Relaxed structures from a DFT study of Si on N's site next to interstitial H in Si3N4 (P63/m)

They can include metastable forms and reference structures, such as a clean host or a free molecule. Learned potentials proposed many of the starting structures, and made any amorphous part.

A periodic cell (HN95Si73, charge +2), relaxed in HSE06:
169
Lattice="0 -13.1593 0 11.3963 -6.5797 0 -3.7988 6.5797 11.6104" pbc="T T T"
N -0.001 -8.773 0.639
N 8.612 -15.32 0.715
Si 5.386 -14.691 0.721
Si 10.024 -14.33 0.692
N 5.166 -12.972 0.713
N 1.363 -11.201 0.715
N 8.996 -11.211 0.731
Si 7.393 -10.621 0.746
Si -0.201 -10.473 0.691
N 4.787 -8.766 0.731
Si 1.571 -8.097 0.691
Si 9.299 -8.026 0.746
Si 6.098 -7.673 0.746
N 1.42 -6.379 0.714
N 9.009 -6.343 0.731
N 5.176 -4.569 0.713
Si 3.578 -3.9 0.721
N 1.052 -2.199 0.713
N 3.798 -2.194 0.733
Si 2.431 -1.15 0.721
N 7.597 -8.773 0.98
H 7.597 -8.774 2.012
N 10.387 -17.496 2.144
N 10.044 -13.407 2.144
N 2.36 -8.576 2.144
Si 7.813 -15.797 2.173
N 6.226 -15.115 2.176
N 2.379 -13.369 2.176
Si 5.108 -12.056 2.172
Si 2.175 -11.654 2.173
Si 9.866 -11.706 2.158
N 6.583 -11.12 2.176
N 3.77 -10.979 2.172
Si 3.923 -9.272 2.158
N 10.136 -8.478 2.176
N 6.071 -6.722 2.176
Si 1.407 -5.449 2.173
Si 9.002 -5.342 2.158
Si 5.999 -4.976 2.172
N 0.025 -4.405 2.172
N 2.79 -4.415 2.176
N 7.6 -4.356 2.173
Si 0.288 -2.708 2.172
N 8.61 -15.299 3.628
Si 5.384 -14.701 3.631
Si 10.031 -14.317 3.624
N 5.131 -12.989 3.624
N 9.025 -11.393 3.616
N 1.346 -11.213 3.628
Si -0.215 -10.473 3.624
N 0 -8.773 3.621
N 4.614 -8.699 3.617
Si 1.579 -8.109 3.624
N 1.439 -6.387 3.628
N 9.153 -6.227 3.616
N 5.179 -4.53 3.624
Si 3.571 -3.893 3.631
N 1.085 -2.221 3.624
N 3.798 -2.194 3.64
Si 2.44 -1.147 3.631
Si 7.402 -10.879 3.668
Si 9.518 -7.889 3.668
Si 5.87 -7.552 3.668
Si 7.597 -8.773 4.254
Si 5.081 -12.099 5.105
Si 2.17 -11.657 5.085
N 6.58 -11.263 5.128
N 3.767 -10.99 5.082
Si 3.932 -9.282 5.088
N 2.371 -8.576 5.099
N -1.357 -6.818 5.099
N 5.949 -6.648 5.128
Si 1.411 -5.452 5.084
Si 8.989 -5.344 5.088
Si -1.526 -5.113 5.088
Si 5.975 -4.931 5.105
N 0.035 -4.402 5.082
N 2.794 -4.413 5.091
N 7.592 -4.348 5.082
Si 0.339 -2.71 5.105
Si 7.814 -2.632 5.085
N 6.222 -1.954 5.091
N -1.135 -1.83 5.128
N 2.378 -0.214 5.091
N -1.015 2.233 5.099
N 7.597 -8.773 6.14
N 8.609 -15.315 6.543
N 1.361 -11.206 6.543
N 9.005 -11.179 6.514
Si 7.387 -10.607 6.494
N 4.81 -8.79 6.514
Si 6.115 -7.674 6.494
N 1.425 -6.379 6.543
N 8.976 -6.352 6.514
Si -2.106 -1.459 6.494
N 5.115 -13.001 6.571
Si -0.206 -10.475 6.552
N 0 -8.773 6.576
Si 1.576 -8.101 6.552
Si -1.371 -7.744 6.552
N 5.177 -4.51 6.571
Si 3.567 -3.891 6.555
N 1.103 -2.229 6.571
N 3.798 -2.194 6.561
Si 5.384 -1.546 6.555
Si 2.444 -1.145 6.555
Si 5.155 -12.019 7.984
N 3.793 -10.969 7.987
N 6.579 -10.992 7.954
Si 4.001 -9.262 7.987
N 2.428 -8.551 7.99
N -1.407 -6.781 7.99
N 6.185 -6.782 7.954
Si 1.384 -5.431 7.991
Si -1.578 -5.064 7.987
Si 6.007 -5.036 7.984
N 0.005 -4.39 7.987
N 2.78 -4.406 8.008
N 7.597 -4.381 7.987
Si 0.232 -2.685 7.984
Si 7.809 -2.666 7.991
N -1.369 -1.966 7.954
N 6.223 -1.97 8.008
N 2.392 -0.206 8.008
Si -2.424 1.165 7.987
Si 2.202 1.516 7.991
N -1.023 2.171 7.99
N 7.597 -8.773 9.308
Si 7.391 -10.49 9.406
N -0.001 -8.773 9.444
N 4.821 -8.757 9.424
Si 1.589 -8.102 9.438
Si -1.377 -7.732 9.439
Si 6.214 -7.736 9.406
N 1.41 -6.377 9.439
N -2.425 -4.605 9.424
N 5.172 -4.615 9.442
Si 3.591 -3.914 9.449
N 1.015 -2.173 9.442
Si -2.21 -1.514 9.406
Si 5.391 -1.513 9.45
Si 2.412 -1.155 9.45
N -2.398 0.202 9.424
N 5.208 0.206 9.442
N 1.369 1.966 9.439
Si -0.214 2.674 9.438
N -2.781 4.41 9.439
N 3.798 -2.194 9.536
Si 5.181 -11.985 10.871
N 3.801 -10.96 10.882
N 6.581 -10.975 10.856
Si 4.009 -9.244 10.879
N 2.428 -8.548 10.884
N -1.41 -6.783 10.884
N 6.199 -6.793 10.856
Si 1.357 -5.438 10.885
Si -1.598 -5.066 10.879
Si 6.024 -5.075 10.871
N -0.008 -4.388 10.882
N 2.777 -4.407 10.907
N 7.601 -4.392 10.882
Si 0.19 -2.681 10.871
Si 7.828 -2.685 10.885
N -1.385 -1.973 10.856
N 6.225 -1.972 10.907
N 2.393 -0.203 10.907
Si -2.413 1.149 10.879
Si 2.21 1.542 10.885
N -1.02 2.17 10.884

A periodic cell (HN95Si73), relaxed in HSE06:
169
Lattice="0 -13.1593 0 11.3963 -6.5797 0 -3.7988 6.5797 11.6104" pbc="T T T"
N 1.432 -6.381 0.605
N 8.62 -15.337 0.736
Si 5.405 -14.671 0.725
Si 10.027 -14.321 0.728
N 5.246 -12.955 0.747
N 1.363 -11.22 0.716
N 8.966 -11.206 0.728
Si -0.215 -10.512 0.72
Si 7.391 -10.487 0.739
N -0.003 -8.792 0.73
N 4.822 -8.758 0.722
N 7.593 -8.775 0.738
Si 1.594 -8.122 0.709
Si 9.178 -8.103 0.717
Si 6.216 -7.729 0.729
N 8.96 -6.39 0.701
N 5.159 -4.6 0.714
Si 3.6 -3.848 0.679
N 1.012 -2.146 0.715
N 3.812 -2.145 0.679
Si 2.417 -1.134 0.715
Si 1.381 -5.312 1.975
N 10.36 -17.66 2.146
N 2.4 -8.806 2.092
N -0.031 -4.344 2.122
N 2.757 -4.246 2.109
Si 7.796 -15.841 2.176
N 6.215 -15.146 2.178
N 2.377 -13.358 2.176
N 10.032 -13.375 2.19
Si 5.218 -12.037 2.2
Si 2.226 -11.636 2.16
Si 9.806 -11.647 2.177
N 3.835 -11.024 2.191
N 6.592 -10.988 2.191
Si 4.042 -9.32 2.158
N 10.011 -8.524 2.174
N 6.161 -6.781 2.183
Si 8.922 -5.457 2.154
Si 5.97 -5.052 2.179
N 7.569 -4.392 2.172
Si 0.199 -2.635 2.167
N 8.584 -15.33 3.629
Si 5.393 -14.696 3.635
Si 10.01 -14.349 3.627
N 5.261 -12.979 3.641
N 8.977 -11.194 3.631
N 1.389 -11.143 3.625
Si -0.29 -10.628 3.619
Si 7.393 -10.485 3.637
N -0.117 -8.937 3.622
N 4.81 -8.792 3.63
N 7.582 -8.772 3.632
Si 1.543 -8.621 3.628
Si 9.167 -8.096 3.622
Si 6.193 -7.739 3.631
Si 1.968 -6.539 3.63
H 3.448 -6.521 3.63
N 8.951 -6.383 3.615
N 5.132 -4.589 3.629
Si 3.544 -3.865 3.629
N 1 -2.151 3.626
N 3.794 -2.162 3.629
Si 2.41 -1.141 3.627
Si 5.217 -12.038 5.083
Si 2.226 -11.637 5.091
N 3.835 -11.025 5.075
N 6.592 -10.99 5.084
Si 4.042 -9.321 5.103
N -1.365 -6.794 5.065
N 6.16 -6.781 5.079
Si 8.923 -5.457 5.074
Si -1.591 -5.067 5.084
Si 5.97 -5.053 5.08
N 7.57 -4.391 5.075
N -0.032 -4.344 5.138
N 2.757 -4.246 5.148
Si 7.795 -2.68 5.083
Si 0.198 -2.636 5.084
N 6.214 -1.986 5.093
N -1.387 -1.947 5.07
N 2.377 -0.2 5.078
N -1.036 2.08 5.092
N 2.402 -8.805 5.163
Si 1.38 -5.312 5.285
N 8.62 -15.334 6.522
N 5.244 -12.955 6.541
N 1.365 -11.219 6.533
N 8.964 -11.207 6.534
Si -0.213 -10.508 6.515
Si 7.387 -10.491 6.538
N 0 -8.789 6.513
N 4.824 -8.762 6.539
N 7.59 -8.778 6.529
Si 1.597 -8.119 6.546
Si 9.176 -8.106 6.526
Si -1.368 -7.739 6.526
Si 6.215 -7.73 6.533
N 8.959 -6.392 6.521
N 5.16 -4.601 6.545
N 1.01 -2.146 6.536
Si 5.404 -1.511 6.548
Si 2.417 -1.135 6.539
Si 3.6 -3.849 6.578
N 3.812 -2.146 6.58
N 1.433 -6.379 6.656
Si -2.427 1.153 7.948
Si 5.182 -12.003 7.983
N 3.801 -10.968 7.977
N 6.578 -10.981 7.987
Si 4.011 -9.255 7.991
N 2.431 -8.555 8.005
N -1.402 -6.785 7.973
N 6.182 -6.782 7.985
Si -1.583 -5.061 7.983
Si 6.004 -5.057 7.988
N 0.011 -4.386 8.009
N 2.782 -4.375 8.02
N 7.597 -4.383 7.972
Si 0.215 -2.669 7.984
Si 7.818 -2.671 7.98
N -1.376 -1.982 7.966
N 6.236 -1.971 7.992
N 2.395 -0.197 7.993
Si 2.209 1.521 7.984
N -1.024 2.173 7.962
Si 1.398 -5.421 8.071
Si 7.386 -10.486 9.434
N 0.009 -8.764 9.411
N 4.825 -8.757 9.439
N 7.598 -8.772 9.433
Si 1.601 -8.098 9.45
Si -1.371 -7.728 9.426
Si 6.22 -7.732 9.435
N -2.425 -4.609 9.428
N 5.175 -4.608 9.444
N 1.02 -2.167 9.434
Si -2.206 -1.524 9.415
Si 5.395 -1.517 9.436
Si 2.422 -1.148 9.44
N -2.383 0.199 9.377
N 5.208 0.204 9.427
N 1.372 1.975 9.428
Si -0.207 2.684 9.404
N -2.772 4.411 9.428
N 1.423 -6.375 9.497
Si 3.595 -3.894 9.463
N 3.805 -2.183 9.457
Si -2.402 1.157 10.801
N -1.019 2.204 10.848
Si 5.169 -12.01 10.874
N 3.797 -10.966 10.879
N 6.574 -10.994 10.879
Si 4.019 -9.255 10.889
N 2.439 -8.556 10.893
N -1.402 -6.776 10.871
N 6.194 -6.788 10.89
Si 1.387 -5.418 10.926
Si -1.589 -5.058 10.877
Si 6.016 -5.063 10.888
N 0.003 -4.386 10.904
N 2.781 -4.393 10.905
N 7.609 -4.386 10.862
Si 0.21 -2.671 10.881
Si 7.815 -2.668 10.877
N -1.374 -1.979 10.859
N 6.227 -1.973 10.885
N 2.383 -0.2 10.89
Si 2.203 1.524 10.882

A periodic cell (HN95Si73, charge -2), relaxed in HSE06:
169
Lattice="0 -13.1593 0 11.3963 -6.5797 0 -3.7988 6.5797 11.6104" pbc="T T T"
N 8.62 -15.401 0.695
Si 5.431 -14.665 0.724
Si 9.967 -14.323 0.69
N 5.263 -12.947 0.731
N 1.35 -11.226 0.718
N 8.987 -11.14 0.707
Si -0.221 -10.487 0.726
Si 7.399 -10.473 0.731
N -0.026 -8.768 0.707
N 4.82 -8.762 0.726
N 7.593 -8.757 0.739
Si 1.581 -8.122 0.723
Si 9.192 -8.106 0.731
Si 6.208 -7.725 0.738
N 1.437 -6.385 0.67
N 8.993 -6.384 0.717
N 5.159 -4.592 0.721
Si 3.594 -3.828 0.692
N 1.014 -2.148 0.719
N 3.834 -2.128 0.668
Si 2.424 -1.138 0.727
N 9.773 -13.369 2.065
N 2.371 -8.853 2.08
Si 1.458 -5.4 2.145
N 2.724 -4.146 2.103
N 10.372 -17.605 2.163
Si 7.858 -15.82 2.202
N 6.256 -15.129 2.172
N 2.39 -13.362 2.178
Si 5.228 -12.031 2.191
Si 9.815 -11.658 2.161
Si 2.212 -11.636 2.173
N 3.835 -11.033 2.183
N 6.604 -10.981 2.183
Si 4.017 -9.325 2.157
N 10.033 -8.552 2.177
N 6.165 -6.769 2.184
Si 8.958 -5.437 2.171
Si 5.992 -5.03 2.184
N 0.01 -4.404 2.15
N 7.595 -4.387 2.175
Si 0.23 -2.693 2.177
N 8.685 -15.318 3.628
Si 5.423 -14.694 3.632
Si 10.185 -14.133 3.626
N 5.281 -12.971 3.634
N 1.363 -11.219 3.629
N 9.001 -11.17 3.629
Si -0.244 -10.526 3.624
Si 7.415 -10.483 3.633
N -0.021 -8.839 3.623
N 4.813 -8.812 3.626
N 7.588 -8.762 3.63
Si 1.614 -8.351 3.627
Si 9.192 -8.107 3.627
Si 6.185 -7.735 3.627
H -0.052 -6.509 3.625
Si 2.669 -6.477 3.631
N 8.996 -6.385 3.622
N 5.184 -4.517 3.627
Si 3.553 -3.863 3.628
N 1.011 -2.155 3.632
N 3.822 -2.147 3.631
Si 2.424 -1.145 3.633
Si 5.228 -12.032 5.077
Si 2.212 -11.637 5.086
N 3.835 -11.035 5.076
N 6.604 -10.983 5.083
Si 4.017 -9.327 5.095
N 6.164 -6.769 5.069
Si 1.458 -5.398 5.116
Si 8.958 -5.437 5.074
Si -1.582 -5.077 5.097
Si 5.992 -5.03 5.07
N 0.01 -4.403 5.113
N 7.596 -4.386 5.074
Si 0.23 -2.692 5.086
Si 7.859 -2.66 5.053
N -1.364 -1.973 5.078
N 6.256 -1.969 5.091
N 2.39 -0.204 5.089
N -1.024 2.134 5.084
N 2.371 -8.854 5.174
N -1.623 -6.788 5.186
N 2.723 -4.144 5.154
N 5.263 -12.949 6.539
N 1.35 -11.227 6.541
Si -0.22 -10.484 6.521
Si 7.397 -10.475 6.537
N -0.025 -8.766 6.537
N 4.82 -8.767 6.526
N 7.59 -8.759 6.524
Si 1.582 -8.12 6.53
Si 9.19 -8.107 6.522
Si 6.206 -7.726 6.514
N 8.992 -6.385 6.524
N 5.159 -4.592 6.532
N 1.013 -2.146 6.546
Si 5.431 -1.507 6.541
Si 2.424 -1.138 6.541
N 8.62 -15.398 6.559
N 8.986 -11.139 6.551
Si -1.428 -7.74 6.56
N 1.439 -6.382 6.592
Si 3.595 -3.828 6.565
N 3.835 -2.128 6.597
Si 5.184 -12 7.98
N 3.795 -10.973 7.97
N 6.58 -10.975 7.985
Si 4 -9.257 7.974
N 2.42 -8.558 7.997
N -1.432 -6.779 8.007
N 6.161 -6.786 7.967
Si 1.395 -5.424 8.008
Si -1.587 -5.052 7.988
Si 5.991 -5.062 7.977
N 0.008 -4.386 8.006
N 2.781 -4.372 8.006
N 7.586 -4.409 7.991
Si 0.213 -2.67 7.985
Si 7.812 -2.701 7.995
N -1.374 -1.97 7.977
N 6.241 -1.974 8
N 2.391 -0.199 8.001
Si -2.422 1.147 7.967
Si 2.199 1.518 7.984
N -1.027 2.173 7.973
Si 7.384 -10.48 9.436
N 0.002 -8.763 9.42
N 4.819 -8.775 9.421
N 7.592 -8.766 9.421
Si 1.595 -8.092 9.439
Si -1.382 -7.73 9.442
Si 6.205 -7.735 9.414
N -2.427 -4.598 9.438
N 5.17 -4.6 9.431
N 1.015 -2.168 9.44
Si -2.21 -1.518 9.425
Si 5.395 -1.519 9.438
Si 2.417 -1.151 9.445
N -2.382 0.204 9.411
N 5.213 0.204 9.427
N 1.364 1.971 9.432
Si -0.217 2.684 9.416
N -2.774 4.394 9.441
N 1.425 -6.367 9.464
Si 3.59 -3.894 9.45
N 3.802 -2.181 9.46
Si 5.174 -12.014 10.881
N 3.787 -10.99 10.863
N 6.573 -10.991 10.879
Si 4.009 -9.281 10.871
N 2.441 -8.555 10.877
N -1.409 -6.776 10.883
N 6.16 -6.783 10.851
Si 1.388 -5.416 10.904
Si -1.597 -5.058 10.887
Si 6.01 -5.056 10.881
N -0.002 -4.387 10.901
N 2.781 -4.387 10.897
N 7.605 -4.39 10.873
Si 0.201 -2.671 10.887
Si 7.815 -2.675 10.891
N -1.383 -1.982 10.865
N 6.229 -1.967 10.887
N 2.37 -0.204 10.895
Si -2.405 1.152 10.864
Si 2.191 1.518 10.887
N -1.019 2.203 10.863

A periodic cell (HN95Si73, charge +2), relaxed in DD-r2SCAN (24.8% exact exchange):
169
Lattice="0 -13.1054 0 11.3496 -6.5527 0 -3.7832 6.5527 11.5686" pbc="T T T"
N 0 -8.738 0.638
N 8.575 -15.259 0.711
Si 5.363 -14.628 0.717
Si 9.982 -14.273 0.689
N 5.145 -12.917 0.71
N 1.36 -11.156 0.711
N 8.962 -11.166 0.728
Si 7.366 -10.579 0.741
Si -0.197 -10.431 0.689
N 4.767 -8.732 0.728
Si 1.565 -8.062 0.689
Si 9.261 -7.991 0.742
Si 6.072 -7.644 0.741
N 1.415 -6.351 0.711
N 8.972 -6.316 0.728
N 5.158 -4.551 0.71
Si 3.568 -3.885 0.717
N 1.047 -2.192 0.71
N 3.783 -2.185 0.729
Si 2.419 -1.149 0.717
N 7.567 -8.738 0.971
H 7.567 -8.738 1.995
N 10.346 -17.424 2.136
N 10.004 -13.354 2.136
Si 9.827 -11.66 2.15
Si 3.906 -9.235 2.15
N 2.35 -8.54 2.136
Si 8.967 -5.319 2.15
Si 7.779 -15.731 2.165
N 6.199 -15.052 2.168
N 2.369 -13.318 2.168
Si 5.089 -12.004 2.163
Si 2.167 -11.61 2.165
N 6.559 -11.073 2.167
N 3.754 -10.935 2.164
N 10.093 -8.443 2.167
N 6.048 -6.697 2.167
Si 1.404 -5.425 2.165
Si 5.977 -4.959 2.163
N 0.026 -4.388 2.164
N 2.783 -4.397 2.167
N 7.57 -4.338 2.164
Si 0.285 -2.698 2.163
N 8.573 -15.238 3.614
Si 5.361 -14.637 3.617
Si 9.989 -14.261 3.611
N 5.11 -12.933 3.61
N 8.991 -11.348 3.603
N 1.343 -11.169 3.614
Si -0.211 -10.431 3.611
N 0 -8.738 3.608
N 4.594 -8.666 3.603
Si 1.572 -8.075 3.61
N 1.434 -6.36 3.614
N 9.115 -6.2 3.603
N 5.162 -4.513 3.61
Si 3.561 -3.878 3.617
N 1.079 -2.215 3.61
N 3.783 -2.185 3.626
Si 2.429 -1.146 3.617
Si 7.375 -10.836 3.654
Si 9.48 -7.854 3.654
Si 5.845 -7.523 3.654
Si 7.567 -8.738 4.237
Si 5.063 -12.047 5.086
Si 2.162 -11.613 5.065
N 6.557 -11.216 5.109
N 3.753 -10.946 5.063
Si 3.914 -9.245 5.069
N 2.361 -8.54 5.08
N -1.351 -6.792 5.08
N 5.925 -6.624 5.109
Si 1.409 -5.428 5.065
Si 8.954 -5.32 5.069
Si -1.517 -5.095 5.069
Si 5.953 -4.915 5.086
N 0.036 -4.384 5.063
N 2.787 -4.395 5.072
N 7.561 -4.331 5.063
Si 0.334 -2.699 5.086
Si 7.779 -2.62 5.065
N 6.196 -1.943 5.072
N -1.132 -1.82 5.109
N 2.368 -0.217 5.072
N -1.009 2.225 5.08
N 7.567 -8.738 6.118
N 8.572 -15.254 6.518
N 5.095 -12.945 6.547
N 1.358 -11.161 6.518
N 8.971 -11.134 6.49
Si 7.36 -10.565 6.471
Si -0.203 -10.433 6.527
N 4.789 -8.756 6.49
Si 1.57 -8.066 6.527
Si -1.366 -7.715 6.527
Si 6.088 -7.645 6.471
N 1.42 -6.351 6.518
N 8.94 -6.324 6.49
N 5.159 -4.494 6.547
Si 3.557 -3.876 6.531
N 1.096 -2.222 6.546
N 3.783 -2.185 6.536
Si -2.098 -1.451 6.471
Si 5.361 -1.536 6.531
Si 2.432 -1.143 6.531
N 0 -8.738 6.55
N 6.555 -10.945 7.925
N 6.161 -6.757 7.925
N -1.365 -1.958 7.925
Si 5.136 -11.968 7.955
N 3.778 -10.925 7.958
Si 3.982 -9.224 7.958
N 2.417 -8.516 7.96
N -1.4 -6.756 7.96
Si 1.381 -5.408 7.961
Si -1.569 -5.046 7.957
Si 5.985 -5.018 7.955
N 0.006 -4.373 7.958
N 2.772 -4.386 7.978
N 7.567 -4.363 7.958
Si 0.229 -2.675 7.955
Si 7.775 -2.654 7.961
N 6.196 -1.961 7.978
N 2.383 -0.208 7.978
Si -2.412 1.162 7.957
Si 2.194 1.507 7.961
N -1.016 2.164 7.96
N 7.567 -8.738 9.276
Si 7.364 -10.448 9.372
N 0 -8.738 9.409
N 4.8 -8.723 9.389
Si 1.583 -8.067 9.404
Si -1.372 -7.703 9.404
Si 6.187 -7.707 9.372
N 1.405 -6.349 9.404
N -2.412 -4.588 9.389
N 5.154 -4.597 9.407
Si 3.58 -3.898 9.415
N 1.01 -2.166 9.407
Si -2.201 -1.506 9.372
Si 5.369 -1.505 9.415
Si 2.401 -1.152 9.415
N -2.387 0.203 9.389
N 5.187 0.208 9.407
N 1.367 1.957 9.404
Si -0.21 2.662 9.404
N -2.771 4.39 9.404
N 3.783 -2.185 9.5
Si 5.161 -11.934 10.831
N 3.786 -10.915 10.842
N 6.556 -10.929 10.817
Si 3.991 -9.205 10.839
N 2.417 -8.512 10.844
N -1.404 -6.758 10.844
N 6.175 -6.767 10.817
Si 1.354 -5.414 10.845
Si 6.001 -5.056 10.831
Si -1.59 -5.048 10.839
N -0.007 -4.37 10.842
N 7.571 -4.375 10.842
Si 0.188 -2.67 10.831
Si 7.794 -2.675 10.845
N -1.381 -1.965 10.817
Si -2.4 1.146 10.839
Si 2.202 1.533 10.845
N -1.012 2.162 10.844
N 2.769 -4.388 10.866
N 6.199 -1.963 10.867
N 2.383 -0.205 10.867

A periodic cell (HN95Si73), relaxed in DD-r2SCAN (24.8% exact exchange):
169
Lattice="0 -13.1054 0 11.3496 -6.5527 0 -3.7832 6.5527 11.5686" pbc="T T T"
N 1.425 -6.348 0.603
N 8.581 -15.273 0.734
Si 5.381 -14.605 0.722
Si 9.983 -14.261 0.726
N 5.223 -12.896 0.744
N 1.359 -11.172 0.714
N 8.931 -11.158 0.726
Si -0.213 -10.466 0.718
Si 7.361 -10.441 0.737
N -0.005 -8.753 0.727
N 4.798 -8.721 0.72
N 7.559 -8.735 0.736
Si 1.585 -8.083 0.706
Si 9.138 -8.063 0.714
Si 6.186 -7.696 0.727
N 8.922 -6.357 0.699
N 5.139 -4.579 0.712
Si 3.587 -3.829 0.677
N 1.004 -2.135 0.713
N 3.796 -2.133 0.677
Si 2.405 -1.129 0.712
Si 1.377 -5.282 1.967
N 10.318 -17.582 2.139
N 2.386 -8.763 2.086
Si 8.886 -5.429 2.146
N -0.032 -4.323 2.115
N 2.748 -4.222 2.102
Si 7.76 -15.772 2.169
N 6.186 -15.079 2.17
N 2.367 -13.304 2.168
N 9.989 -13.319 2.182
Si 5.196 -11.981 2.192
Si 2.215 -11.591 2.153
Si 9.766 -11.598 2.17
N 3.816 -10.976 2.182
N 6.566 -10.939 2.183
Si 4.019 -9.279 2.151
N 9.966 -8.484 2.166
N 6.133 -6.752 2.176
Si 5.945 -5.031 2.171
N 7.537 -4.371 2.164
Si 0.194 -2.62 2.159
N 8.546 -15.265 3.617
Si 5.37 -14.628 3.622
Si 9.966 -14.289 3.614
N 5.237 -12.918 3.628
N 1.381 -11.105 3.612
N 8.942 -11.146 3.618
Si -0.286 -10.582 3.606
Si 7.363 -10.44 3.624
N -0.117 -8.897 3.61
N 4.787 -8.756 3.618
N 7.549 -8.733 3.619
Si 1.533 -8.573 3.615
Si 9.126 -8.057 3.609
Si 6.164 -7.706 3.618
Si 1.962 -6.502 3.617
H 3.435 -6.497 3.617
N 8.913 -6.351 3.602
N 5.112 -4.565 3.617
Si 3.533 -3.841 3.616
N 0.993 -2.14 3.613
N 3.778 -2.146 3.616
Si 2.397 -1.135 3.614
N -1.361 -6.765 5.047
Si 5.195 -11.982 5.065
Si 2.215 -11.592 5.073
N 3.816 -10.977 5.057
N 6.565 -10.94 5.066
Si 4.02 -9.28 5.084
N 2.387 -8.762 5.144
N 6.132 -6.753 5.061
Si 8.887 -5.429 5.056
Si -1.585 -5.045 5.066
Si 5.945 -5.031 5.061
N 7.537 -4.37 5.057
N -0.032 -4.323 5.12
N 2.748 -4.222 5.129
Si 7.76 -2.665 5.065
Si 0.193 -2.621 5.066
N 6.186 -1.972 5.075
N -1.385 -1.934 5.052
N 2.367 -0.199 5.06
N -1.032 2.078 5.073
Si 1.376 -5.282 5.267
N 8.581 -15.269 6.499
N 5.221 -12.895 6.517
N 1.36 -11.171 6.509
N 8.929 -11.159 6.511
Si -0.211 -10.462 6.492
Si 7.358 -10.445 6.514
N -0.002 -8.749 6.491
N 4.8 -8.725 6.515
N 7.557 -8.738 6.506
Si 1.588 -8.08 6.523
Si 9.136 -8.067 6.503
Si -1.366 -7.707 6.502
Si 6.185 -7.698 6.509
N 8.921 -6.36 6.498
N 5.14 -4.58 6.522
N 1.003 -2.135 6.513
Si 5.38 -1.498 6.524
Si 2.404 -1.13 6.516
N 1.426 -6.347 6.632
Si 3.588 -3.83 6.555
N 3.796 -2.134 6.556
N 3.784 -10.92 7.948
N -1.397 -6.756 7.944
N 7.564 -4.362 7.944
N -1.374 -1.969 7.938
Si -2.416 1.154 7.92
N -1.019 2.168 7.933
Si 5.161 -11.949 7.954
N 6.552 -10.932 7.958
Si 3.991 -9.213 7.963
N 2.417 -8.516 7.977
N 6.155 -6.753 7.956
Si 1.393 -5.393 8.042
Si -1.577 -5.04 7.954
Si 5.979 -5.035 7.959
N 0.009 -4.365 7.98
N 2.771 -4.352 7.991
Si 0.209 -2.654 7.955
Si 7.781 -2.656 7.952
N 6.207 -1.958 7.964
N 2.384 -0.195 7.965
Si 2.199 1.515 7.955
N -2.375 0.204 9.344
Si 7.357 -10.44 9.4
N 0.008 -8.725 9.378
N 4.802 -8.72 9.405
N 7.566 -8.732 9.398
Si 1.592 -8.059 9.416
Si -1.368 -7.695 9.392
Si 6.191 -7.699 9.401
N -2.415 -4.588 9.395
N 5.155 -4.587 9.41
Si 3.582 -3.875 9.429
N 1.012 -2.156 9.4
N 3.788 -2.171 9.423
Si -2.2 -1.512 9.381
Si 5.37 -1.505 9.402
Si 2.409 -1.142 9.407
N 5.185 0.209 9.393
N 1.367 1.969 9.394
Si -0.205 2.676 9.37
N -2.764 4.395 9.394
N 1.416 -6.344 9.463
Si 5.148 -11.955 10.835
N 3.78 -10.918 10.84
N 6.548 -10.945 10.84
Si 3.998 -9.214 10.85
N -1.398 -6.747 10.832
Si -1.583 -5.037 10.839
Si 5.991 -5.041 10.849
N 7.576 -4.365 10.823
Si 0.205 -2.657 10.842
Si 7.779 -2.653 10.838
N -1.372 -1.967 10.82
N 6.198 -1.96 10.846
Si -2.392 1.157 10.762
Si 2.194 1.518 10.843
N -1.014 2.2 10.809
N 2.425 -8.516 10.854
N 6.167 -6.759 10.851
Si 1.382 -5.39 10.886
N 0.001 -4.365 10.864
N 2.77 -4.371 10.866
N 2.371 -0.198 10.852
